Relaxed crystal structures

Zr2TaGe2 (P4/mbm), relaxed in r2SCAN+rVV10:
{"group": "P4/mbm", "cell": {"a": 6.951, "c": 3.769}, "sites": [["Zr", "4g", 0.1731, 0.6731, 0], ["Ta", "2b", 0, 0, 0.5], ["Ge", "4h", 0.3697, 0.8697, 0.5]]}

TaW2B4 (Immm), relaxed in r2SCAN+rVV10:
{"group": "Immm", "cell": {"a": 3.085, "b": 3.197, "c": 13.85}, "sites": [["Ta", "2a", 0, 0, 0], ["W", "4j", 0.5, 0, 0.1857], ["B", "4i", 0, 0, 0.4343], ["B", "4j", 0.5, 0, 0.3645]]}

Ta4Ni3 (P6/mmm), relaxed in r2SCAN+rVV10:
{"group": "P6/mmm", "cell": {"a": 4.847, "c": 4.961}, "sites": [["Ta", "2c", "1/3", "2/3", 0], ["Ta", "2e", 0, 0, 0.2469], ["Ni", "3g", 0.5, 0, 0.5]]}

Ta4Ni3 (P6/mmm), relaxed in PBEsol:
{"group": "P6/mmm", "cell": {"a": 4.839, "c": 4.953}, "sites": [["Ta", "2c", "1/3", "2/3", 0], ["Ta", "2e", 0, 0, 0.247], ["Ni", "3g", 0.5, 0, 0.5]]}

SmTaB4 (P6/mmm), relaxed in r2SCAN+rVV10:
{"group": "P6/mmm", "cell": {"a": 3.138, "c": 7.459}, "sites": [["Sm", "1a", 0, 0, 0], ["Ta", "1b", 0, 0, 0.5], ["B", "4h", "1/3", "2/3", 0.2801]]}

SmTaB4 (Pbam), relaxed in r2SCAN+rVV10:
{"group": "Pbam", "cell": {"a": 6.197, "b": 11.996, "c": 3.619}, "sites": [["Sm", "4g", 0.1254, 0.151, 0], ["Ta", "4g", 0.1329, 0.4136, 0], ["B", "4h", 0.2907, 0.3121, 0.5], ["B", "4h", 0.366, 0.4683, 0.5], ["B", "4h", 0.3849, 0.0474, 0.5], ["B", "4h", 0.4755, 0.1925, 0.5]]}
